Relaxed structures: I41md TaAs(101) on Fm-3m Li3Sb(110)

6 cells of TaAs(101) on 4 of Li3Sb(110), with [1-3-1] along [1-1-2]; the film is strained by +0.2% and −4.2% in the plane and +1.7% along its normal. The learned potential PET-MAD placed the film on the substrate, for up to three pairs of terminations. DFT then relaxed up to 6 Å on each side of the interface, with the rest of the substrate held and the rest of the film rigid, and the same atoms of each slab alone.

The interface (48 As, 120 Li, 40 Sb and 48 Ta atoms), relaxed in r2SCAN+rVV10:
256
Lattice="4.6144 6.5257 0 -13.8431 6.5257 0 0 0 50.4" pbc="T T F"
Li 0.006 1.407 7.547
Li -9.223 7.933 7.547
Li -4.608 7.933 7.547
Li 0.006 7.933 7.547
Li -9.222 5.12 7.554
Li -4.608 5.12 7.554
Li 0.006 5.12 7.554
Sb -11.531 6.53 7.607
Sb -6.916 6.53 7.607
Sb -2.302 6.53 7.607
Sb 2.312 6.53 7.607
Li -9.222 11.645 7.554
Li -6.914 3.261 7.877
Li -2.3 3.261 7.877
Li -11.529 9.786 7.877
Li -6.914 9.786 7.877
Sb -4.613 3.265 9.781
Sb 0.001 3.265 9.781
Sb -9.228 9.79 9.781
Sb -4.613 9.79 9.781
Li -2.306 1.572 9.908
Li -6.921 4.956 9.906
Li -2.307 4.956 9.906
Li 2.308 4.956 9.906
Li -9.232 6.526 9.889
Li -4.617 6.526 9.889
Li -0.003 6.526 9.889
Li 4.611 6.526 9.889
Li -11.535 8.098 9.908
Li -6.92 8.098 9.908
Li -2.306 8.098 9.908
Li -6.921 11.481 9.906
Li 0 1.631 12.173
Li -6.922 3.263 12.173
Li -2.307 3.263 12.173
Li 2.307 3.263 12.173
Li -9.229 4.894 12.173
Li -4.614 4.894 12.173
Li 0 4.894 12.173
Sb -11.536 6.526 12.173
Sb -6.921 6.526 12.173
Sb -2.307 6.526 12.173
Sb 2.307 6.526 12.173
Li -9.229 8.157 12.173
Li -4.614 8.157 12.173
Li 0 8.157 12.173
Li -6.922 9.789 12.173
Li -9.229 11.42 12.173
Li 0 0 14.48
Li -2.307 1.631 14.48
Sb -4.614 3.263 14.48
Sb 0 3.263 14.48
Li -6.922 4.894 14.48
Li -2.307 4.894 14.48
Li 2.307 4.894 14.48
Li -9.229 6.526 14.48
Li -4.614 6.526 14.48
Li 0 6.526 14.48
Li -11.536 8.157 14.48
Li -6.922 8.157 14.48
Li -2.307 8.157 14.48
Sb -9.229 9.789 14.48
Sb -4.614 9.789 14.48
Li -6.922 11.42 14.48
Li 0 1.631 16.787
Li -6.922 3.263 16.787
Li -2.307 3.263 16.787
Li 2.307 3.263 16.787
Li -9.229 4.894 16.787
Li -4.614 4.894 16.787
Li 0 4.894 16.787
Sb -11.536 6.526 16.787
Sb -6.921 6.526 16.787
Sb -2.307 6.526 16.787
Sb 2.307 6.526 16.787
Li -9.229 8.157 16.787
Li -4.614 8.157 16.787
Li 0 8.157 16.787
Li -6.922 9.789 16.787
Li -9.229 11.42 16.787
Li 0 0 19.094
Li -2.307 1.631 19.094
Sb -4.614 3.263 19.094
Sb 0 3.263 19.094
Li -6.922 4.894 19.094
Li -2.307 4.894 19.094
Li 2.307 4.894 19.094
Li -9.229 6.526 19.094
Li -4.614 6.526 19.094
Li 0 6.526 19.094
Li -11.536 8.157 19.094
Li -6.922 8.157 19.094
Li -2.307 8.157 19.094
Sb -9.229 9.789 19.094
Sb -4.614 9.789 19.094
Li -6.922 11.42 19.094
Li 0 1.631 21.401
Li -6.922 3.263 21.401
Li -2.307 3.263 21.401
Li 2.307 3.263 21.401
Li -9.229 4.894 21.401
Li -4.614 4.894 21.401
Li 0 4.894 21.401
Sb -11.536 6.526 21.401
Sb -6.921 6.526 21.401
Sb -2.307 6.526 21.401
Sb 2.307 6.526 21.401
Li -9.229 8.157 21.401
Li -4.614 8.157 21.401
Li 0 8.157 21.401
Li -6.922 9.789 21.401
Li -9.229 11.42 21.401
Li 0 0 23.709
Li -2.307 1.631 23.709
Sb -4.614 3.263 23.709
Sb 0 3.263 23.709
Li -6.922 4.894 23.709
Li -2.307 4.894 23.709
Li 2.307 4.894 23.709
Li -9.229 6.526 23.709
Li -4.614 6.526 23.709
Li 0 6.526 23.709
Li -11.536 8.157 23.709
Li -6.922 8.157 23.709
Li -2.307 8.157 23.709
Sb -9.229 9.789 23.709
Sb -4.614 9.789 23.709
Li -6.922 11.42 23.709
Li -2.393 9.734 25.717
Li 0.102 1.388 25.93
Li -0.078 5.224 25.896
Sb 2.319 6.536 25.92
Sb -2.363 6.733 25.916
Li -9.368 8.098 25.912
Li -7.066 9.865 25.931
Li -9.375 11.343 25.928
Li -2.164 3.089 26.044
Li 2.13 3.349 25.981
Sb -6.988 6.507 26.013
Li -9.234 4.822 26.076
Li -4.559 4.993 26.129
Sb -11.543 6.272 26.138
Li 0.055 8.13 26.069
Li -4.713 8.122 26.157
Sb -0.02 3.413 27.704
Li -1.915 5.346 28.141
Li -1.31 1.137 28.189
Sb -9.894 9.552 28.169
Li 2.112 4.912 28.255
Li -7.159 5.041 28.287
Li -9.203 6.829 28.28
Li -1.803 8.489 28.327
Li -8.654 11.942 28.333
Li -7.246 8.669 28.428
Li -11.988 7.952 28.481
Sb -4.649 9.469 28.707
Li 0.821 6.963 28.857
Li -6.283 11.486 28.867
Sb -3.552 3.032 28.969
Li -4.898 6.686 28.952
As -7.346 6.907 30.148
As -1.219 6.87 30.147
As 0.282 0.458 30.205
As -6.485 3.764 30.229
As -0.433 3.701 30.284
As -7.993 10.343 30.289
Ta -8.755 4.878 30.929
Ta -9.552 8.249 30.887
Ta -10.331 11.341 30.89
Ta -1.893 1.609 30.957
Ta -2.673 4.907 30.966
Ta -3.274 8.183 30.971
Ta -4.853 2.398 31.631
Ta 0.587 5.69 31.634
Ta -6.363 8.946 31.584
Ta 1.328 2.406 31.677
Ta -5.567 5.699 31.666
Ta -11.726 5.753 31.65
As -2.661 3.148 32.809
As -3.409 6.432 32.829
As 2.766 6.379 32.792
As -9.537 6.458 32.763
As -10.32 9.68 32.805
As -4.182 9.681 32.797
As -5.657 3.963 33.582
As 0.497 3.96 33.582
As -12.575 7.223 33.604
As -6.422 7.242 33.567
As -0.273 7.21 33.574
As -7.172 10.498 33.554
Ta -0.922 1.859 34.202
Ta -7.844 5.146 34.198
Ta -1.688 5.129 34.213
Ta -8.589 8.404 34.206
Ta -2.448 8.396 34.215
Ta -9.363 11.654 34.218
Ta -3.938 2.673 35.011
Ta -10.837 5.946 35
Ta -4.706 5.946 35.008
Ta 1.455 5.94 35.003
Ta -11.618 9.21 35.007
Ta -5.461 9.212 35.006
As -1.706 3.394 36.15
As -8.627 6.657 36.15
As -2.475 6.657 36.15
As 3.678 6.657 36.15
As -9.396 9.919 36.15
As -3.244 9.919 36.15
As -4.729 4.21 36.961
As 1.423 4.21 36.961
As -11.651 7.472 36.961
As -5.498 7.472 36.961
As 0.654 7.472 36.961
As -6.267 10.735 36.961
Ta 0.011 2.115 37.541
Ta -6.91 5.378 37.541
Ta -0.758 5.378 37.541
Ta -7.68 8.641 37.541
Ta -1.527 8.641 37.541
Ta -8.449 11.904 37.541
Ta -2.998 2.926 38.37
Ta -9.92 6.189 38.37
Ta -3.767 6.189 38.37
Ta 2.385 6.189 38.37
Ta -10.689 9.451 38.37
Ta -4.536 9.451 38.37
As 0.01 0.394 39.448
As -6.911 3.656 39.448
As -0.759 3.656 39.448
As -7.68 6.919 39.448
As -1.528 6.919 39.448
As -8.449 10.182 39.448
As -3.781 4.451 40.372
As 2.372 4.451 40.372
As -10.703 7.714 40.372
As -4.55 7.714 40.372
As 1.602 7.714 40.372
As -5.319 10.977 40.372
Ta 0.893 2.36 40.932
Ta -6.029 5.623 40.932
Ta 0.124 5.623 40.932
Ta -6.798 8.886 40.932
Ta -0.645 8.886 40.932
Ta -7.567 12.149 40.932
Ta -1.875 3.199 41.621
Ta -8.796 6.462 41.621
Ta -2.644 6.462 41.621
Ta 3.509 6.462 41.621
Ta -9.565 9.724 41.621
Ta -3.413 9.724 41.621
As -6.074 3.964 42.951
As 0.078 3.964 42.951
As -12.996 7.227 42.951
As -6.843 7.227 42.951
As -0.691 7.227 42.951
As -7.612 10.489 42.951

The strained slab of I41md TaAs(101) alone (48 As and 48 Ta atoms), relaxed in r2SCAN+rVV10:
96
Lattice="4.6144 6.5257 0 -13.8431 6.5257 0 0 0 25.92" pbc="T T F"
As -6.568 3.698 6.583
As -0.416 3.698 6.583
As -13.489 6.961 6.583
As -7.337 6.961 6.583
As -1.185 6.961 6.583
As -8.106 10.223 6.583
Ta -1.792 1.639 7.348
Ta -8.713 4.902 7.349
Ta -2.56 4.902 7.349
Ta -9.483 8.164 7.348
Ta -3.33 8.164 7.348
Ta -10.251 11.428 7.349
Ta -4.813 2.408 7.986
Ta 1.339 2.408 7.987
Ta -11.735 5.67 7.987
Ta -5.583 5.67 7.987
Ta 0.57 5.67 7.987
Ta -6.352 8.934 7.987
As -2.629 3.144 9.191
As -9.551 6.407 9.191
As -3.398 6.407 9.191
As 2.754 6.407 9.192
As -10.319 9.669 9.191
As -4.167 9.669 9.191
As -5.623 3.955 9.952
As 0.529 3.955 9.952
As -12.545 7.218 9.952
As -6.392 7.218 9.952
As -0.24 7.218 9.951
As -7.161 10.48 9.952
Ta -0.892 1.86 10.579
Ta -7.813 5.123 10.579
Ta -1.661 5.123 10.579
Ta -8.582 8.386 10.579
Ta -2.43 8.386 10.579
Ta -9.351 11.649 10.579
Ta -3.905 2.671 11.389
Ta -10.826 5.934 11.389
Ta -4.674 5.934 11.389
Ta 1.479 5.934 11.389
Ta -11.595 9.197 11.389
Ta -5.443 9.197 11.389
As -1.679 3.384 12.53
As -8.601 6.646 12.53
As -2.448 6.646 12.53
As 3.704 6.646 12.53
As -9.37 9.909 12.53
As -3.217 9.909 12.53
As -4.702 4.2 13.341
As 1.45 4.2 13.341
As -11.624 7.462 13.341
As -5.472 7.462 13.341
As 0.681 7.462 13.341
As -6.241 10.725 13.341
Ta 0.038 2.105 13.922
Ta -6.884 5.368 13.922
Ta -0.731 5.368 13.922
Ta -7.653 8.631 13.922
Ta -1.5 8.631 13.922
Ta -8.422 11.894 13.922
Ta -2.971 2.916 14.75
Ta -9.893 6.179 14.75
Ta -3.741 6.179 14.75
Ta 2.412 6.179 14.75
Ta -10.662 9.441 14.75
Ta -4.51 9.441 14.75
As 0.037 0.384 15.828
As -6.885 3.646 15.828
As -0.732 3.646 15.828
As -7.654 6.909 15.828
As -1.501 6.909 15.828
As -8.423 10.172 15.828
As -3.754 4.441 16.752
As 2.398 4.441 16.752
As -10.676 7.704 16.752
As -4.523 7.704 16.752
As 1.629 7.704 16.752
As -5.292 10.967 16.752
Ta 0.919 2.35 17.312
Ta -6.002 5.613 17.312
Ta 0.15 5.613 17.312
Ta -6.771 8.876 17.312
Ta -0.619 8.876 17.312
Ta -7.54 12.139 17.312
Ta -1.848 3.189 18.001
Ta -8.77 6.452 18.001
Ta -2.617 6.452 18.001
Ta 3.535 6.452 18.001
Ta -9.539 9.714 18.001
Ta -3.386 9.714 18.001
As -6.047 3.954 19.331
As 0.105 3.954 19.331
As -12.969 7.217 19.331
As -6.816 7.217 19.331
As -0.664 7.217 19.331
As -7.585 10.479 19.331

The interface (48 As, 120 Li, 40 Sb and 48 Ta atoms), relaxed in r2SCAN+rVV10:
256
Lattice="4.6144 6.5257 0 -13.8431 6.5257 0 0 0 48" pbc="T T F"
Li 0.006 1.407 6.619
Li -9.222 5.12 6.626
Li -4.608 5.12 6.626
Li 0.006 5.12 6.626
Li -9.223 7.933 6.619
Li -4.608 7.933 6.619
Li 0.006 7.933 6.619
Li -9.222 11.645 6.626
Sb -11.531 6.53 6.679
Sb -6.916 6.53 6.679
Sb -2.302 6.53 6.679
Sb 2.312 6.53 6.679
Li -6.914 3.261 6.949
Li -2.3 3.261 6.949
Li -11.529 9.786 6.949
Li -6.914 9.786 6.949
Sb -4.613 3.265 8.853
Sb 0.001 3.265 8.853
Sb -9.228 9.79 8.853
Sb -4.613 9.79 8.853
Li -2.306 1.572 8.979
Li -6.921 4.956 8.978
Li -2.307 4.956 8.978
Li 2.308 4.956 8.978
Li -9.232 6.526 8.961
Li -4.617 6.526 8.961
Li -0.003 6.526 8.961
Li 4.611 6.526 8.961
Li -11.535 8.098 8.979
Li -6.92 8.098 8.979
Li -2.306 8.098 8.979
Li -6.921 11.481 8.978
Li 0 1.631 11.245
Li -6.922 3.263 11.245
Li -2.307 3.263 11.245
Li 2.307 3.263 11.245
Li -9.229 4.894 11.245
Li -4.614 4.894 11.245
Li 0 4.894 11.245
Sb -11.536 6.526 11.245
Sb -6.921 6.526 11.245
Sb -2.307 6.526 11.245
Sb 2.307 6.526 11.245
Li -9.229 8.157 11.245
Li -4.614 8.157 11.245
Li 0 8.157 11.245
Li -6.922 9.789 11.245
Li -9.229 11.42 11.245
Li 0 0 13.552
Li -2.307 1.631 13.552
Sb -4.614 3.263 13.552
Sb 0 3.263 13.552
Li -6.922 4.894 13.552
Li -2.307 4.894 13.552
Li 2.307 4.894 13.552
Li -9.229 6.526 13.552
Li -4.614 6.526 13.552
Li 0 6.526 13.552
Li -11.536 8.157 13.552
Li -6.922 8.157 13.552
Li -2.307 8.157 13.552
Sb -9.229 9.789 13.552
Sb -4.614 9.789 13.552
Li -6.922 11.42 13.552
Li 0 1.631 15.859
Li -6.922 3.263 15.859
Li -2.307 3.263 15.859
Li 2.307 3.263 15.859
Li -9.229 4.894 15.859
Li -4.614 4.894 15.859
Li 0 4.894 15.859
Sb -11.536 6.526 15.859
Sb -6.921 6.526 15.859
Sb -2.307 6.526 15.859
Sb 2.307 6.526 15.859
Li -9.229 8.157 15.859
Li -4.614 8.157 15.859
Li 0 8.157 15.859
Li -6.922 9.789 15.859
Li -9.229 11.42 15.859
Li 0 0 18.166
Li -2.307 1.631 18.166
Sb -4.614 3.263 18.166
Sb 0 3.263 18.166
Li -6.922 4.894 18.166
Li -2.307 4.894 18.166
Li 2.307 4.894 18.166
Li -9.229 6.526 18.166
Li -4.614 6.526 18.166
Li 0 6.526 18.166
Li -11.536 8.157 18.166
Li -6.922 8.157 18.166
Li -2.307 8.157 18.166
Sb -9.229 9.789 18.166
Sb -4.614 9.789 18.166
Li -6.922 11.42 18.166
Li 0 1.631 20.473
Li -6.922 3.263 20.473
Li -2.307 3.263 20.473
Li 2.307 3.263 20.473
Li -9.229 4.894 20.473
Li -4.614 4.894 20.473
Li 0 4.894 20.473
Sb -11.536 6.526 20.473
Sb -6.921 6.526 20.473
Sb -2.307 6.526 20.473
Sb 2.307 6.526 20.473
Li -9.229 8.157 20.473
Li -4.614 8.157 20.473
Li 0 8.157 20.473
Li -6.922 9.789 20.473
Li -9.229 11.42 20.473
Li 0 0 22.78
Li -2.307 1.631 22.78
Sb -4.614 3.263 22.78
Sb 0 3.263 22.78
Li -6.922 4.894 22.78
Li -2.307 4.894 22.78
Li 2.307 4.894 22.78
Li -9.229 6.526 22.78
Li -4.614 6.526 22.78
Li 0 6.526 22.78
Li -11.536 8.157 22.78
Li -6.922 8.157 22.78
Li -2.307 8.157 22.78
Sb -9.229 9.789 22.78
Sb -4.614 9.789 22.78
Li -6.922 11.42 22.78
Li -0.051 1.572 24.828
Li -2.381 9.811 24.95
Li -4.553 4.988 25.02
Li -0.088 5.073 24.962
Sb -2.345 6.653 25.001
Li -9.188 7.92 24.952
Li -9.289 11.462 25.007
Li -9.285 4.952 25.064
Sb -6.899 6.417 25.052
Sb -11.621 6.516 25.084
Li -4.711 8.125 25.092
Li -0.01 8.118 25.13
Li -2.302 3.084 25.154
Sb 2.274 6.529 25.181
Li -11.581 9.655 25.196
Li -7.066 9.882 25.249
Li 0.021 0.365 26.928
Sb -0.051 3.288 26.929
Sb -9.351 9.549 26.975
Li -2.211 4.969 27.149
Sb -4.943 9.878 27.292
Sb -4.473 3.462 27.35
Li -2.069 8.082 27.412
Li -7.059 4.617 27.463
Li -9.589 6.449 27.458
Li -4.663 6.495 27.493
Li -7.089 8.007 27.486
Li 0.253 6.25 27.621
Li -2.384 1.695 27.728
Li -7.381 11.399 27.688
Li 2.681 4.953 27.912
Li -11.646 8.5 28.005
As -7.751 6.144 29.311
As -1.625 6.093 29.327
As -9.177 12.678 29.299
As -0.706 2.875 29.411
As -2.473 9.33 29.448
As -8.477 9.432 29.427
As -10.746 6.936 29.99
As 1.55 6.903 29.952
As -3.873 3.666 30.083
As 2.337 3.655 30.128
As -4.604 6.933 30.056
As -5.332 10.181 30.076
Ta 0.948 1.568 30.846
Ta -6.077 4.829 30.759
Ta 0.149 4.856 30.809
Ta -6.769 8.075 30.783
Ta -0.666 8.063 30.768
Ta -7.526 11.396 30.818
Ta -2.138 2.36 31.458
Ta -9.051 5.666 31.508
Ta -2.902 5.658 31.51
Ta 3.288 5.673 31.48
Ta -9.802 8.889 31.541
Ta -3.678 8.881 31.584
As -6.09 3.079 32.7
As 0.042 3.093 32.709
As -13.015 6.346 32.721
As -6.861 6.338 32.702
As -0.72 6.362 32.704
As -7.619 9.611 32.703
As -2.947 3.899 33.462
As -3.732 7.146 33.508
As -9.879 7.163 33.494
As 2.433 7.165 33.461
As -10.643 10.444 33.471
As -4.491 10.437 33.492
Ta -5.135 5.053 34.096
Ta 1.011 5.072 34.092
Ta -12.06 8.339 34.097
Ta -5.906 8.327 34.1
Ta 0.259 8.332 34.092
Ta -6.672 11.592 34.1
Ta -1.23 2.618 34.909
Ta -8.151 5.881 34.909
Ta -1.999 5.881 34.909
Ta 4.154 5.881 34.909
Ta -8.92 9.143 34.909
Ta -2.768 9.143 34.909
As -5.162 3.326 36.042
As 0.991 3.326 36.042
As -12.083 6.589 36.042
As -5.931 6.589 36.042
As 0.222 6.589 36.042
As -6.7 9.852 36.042
As -1.184 0.896 36.866
As -8.106 4.159 36.866
As -1.953 4.159 36.866
As -8.875 7.421 36.866
As -2.722 7.421 36.866
As -9.644 10.684 36.866
Ta -3.398 2.057 37.373
Ta -10.319 5.319 37.373
Ta -4.167 5.319 37.373
Ta 1.986 5.319 37.373
Ta -11.088 8.582 37.373
Ta -4.936 8.582 37.373
Ta -0.262 2.873 38.321
Ta -7.184 6.136 38.321
Ta -1.031 6.136 38.321
Ta -7.953 9.398 38.321
Ta -1.8 9.398 38.321
Ta -8.722 12.661 38.321
As -4.121 3.605 39.235
As 2.031 3.605 39.235
As -11.043 6.868 39.235
As -4.89 6.868 39.235
As 1.262 6.868 39.235
As -5.659 10.131 39.235
As -0.261 1.149 40.402
As -7.182 4.412 40.402
As -1.03 4.412 40.402
As -7.951 7.674 40.402
As -1.799 7.674 40.402
As -8.72 10.937 40.402
Ta -2.606 2.242 40.775
Ta -9.527 5.505 40.775
Ta -3.375 5.505 40.775
Ta 2.778 5.505 40.775
Ta -10.296 8.768 40.775
Ta -4.144 8.768 40.775
Ta -5.088 3.247 41.441
Ta 1.064 3.247 41.441
Ta -12.01 6.51 41.441
Ta -5.857 6.51 41.441
Ta 0.295 6.51 41.441
Ta -6.626 9.773 41.441

The strained slab of I41md TaAs(101) alone (48 As and 48 Ta atoms), relaxed in r2SCAN+rVV10:
96
Lattice="4.6144 6.5257 0 -13.8431 6.5257 0 0 0 25.6" pbc="T T F"
As -1.012 2.777 6.721
As -7.933 6.04 6.721
As -1.781 6.04 6.721
As -8.703 9.303 6.721
As -2.55 9.303 6.721
As -9.472 12.566 6.721
As -3.929 3.657 7.495
As 2.223 3.657 7.495
As -10.851 6.92 7.495
As -4.698 6.92 7.495
As 1.454 6.92 7.495
As -5.467 10.183 7.495
Ta 0.797 1.56 8.193
Ta -6.125 4.823 8.193
Ta 0.028 4.823 8.193
Ta -6.894 8.086 8.193
Ta -0.742 8.086 8.193
Ta -7.663 11.349 8.193
Ta -2.193 2.367 8.945
Ta -9.115 5.63 8.945
Ta -2.962 5.63 8.945
Ta 3.19 5.63 8.945
Ta -9.884 8.893 8.945
Ta -3.731 8.893 8.945
As -6.151 3.081 10.125
As 0.001 3.081 10.125
As -13.073 6.343 10.125
As -6.92 6.343 10.125
As -0.768 6.343 10.125
As -7.689 9.606 10.125
As -3.015 3.895 10.921
As -9.937 7.158 10.921
As -3.784 7.158 10.921
As 2.368 7.158 10.921
As -10.706 10.421 10.921
As -4.553 10.421 10.921
Ta -5.195 5.064 11.547
Ta 0.957 5.064 11.547
Ta -12.117 8.327 11.547
Ta -5.964 8.327 11.547
Ta 0.188 8.327 11.547
Ta -6.733 11.59 11.547
Ta -1.288 2.614 12.354
Ta -8.209 5.877 12.354
Ta -2.057 5.877 12.354
Ta 4.096 5.877 12.354
Ta -8.978 9.139 12.354
Ta -2.826 9.139 12.354
As -5.22 3.322 13.487
As 0.932 3.322 13.487
As -12.142 6.585 13.487
As -5.989 6.585 13.487
As 0.163 6.585 13.487
As -6.758 9.848 13.487
As -1.242 0.892 14.311
As -8.164 4.155 14.311
As -2.011 4.155 14.311
As -8.933 7.417 14.311
As -2.78 7.417 14.311
As -9.702 10.68 14.311
Ta -3.456 2.053 14.818
Ta -10.377 5.316 14.818
Ta -4.225 5.316 14.818
Ta 1.928 5.316 14.818
Ta -11.146 8.578 14.818
Ta -4.994 8.578 14.818
Ta -0.32 2.869 15.765
Ta -7.242 6.132 15.765
Ta -1.089 6.132 15.765
Ta -8.011 9.394 15.765
Ta -1.858 9.394 15.765
Ta -8.78 12.657 15.765
As -4.179 3.601 16.68
As 1.973 3.601 16.68
As -11.101 6.864 16.68
As -4.948 6.864 16.68
As 1.204 6.864 16.68
As -5.717 10.127 16.68
As -0.319 1.145 17.846
As -7.241 4.408 17.846
As -1.088 4.408 17.846
As -8.01 7.67 17.846
As -1.857 7.67 17.846
As -8.779 10.933 17.846
Ta -2.664 2.238 18.22
Ta -9.585 5.501 18.22
Ta -3.433 5.501 18.22
Ta 2.719 5.501 18.22
Ta -10.355 8.764 18.22
Ta -4.202 8.764 18.22
Ta -5.146 3.243 18.886
Ta 1.006 3.243 18.886
Ta -12.068 6.506 18.886
Ta -5.915 6.506 18.886
Ta 0.237 6.506 18.886
Ta -6.684 9.769 18.886
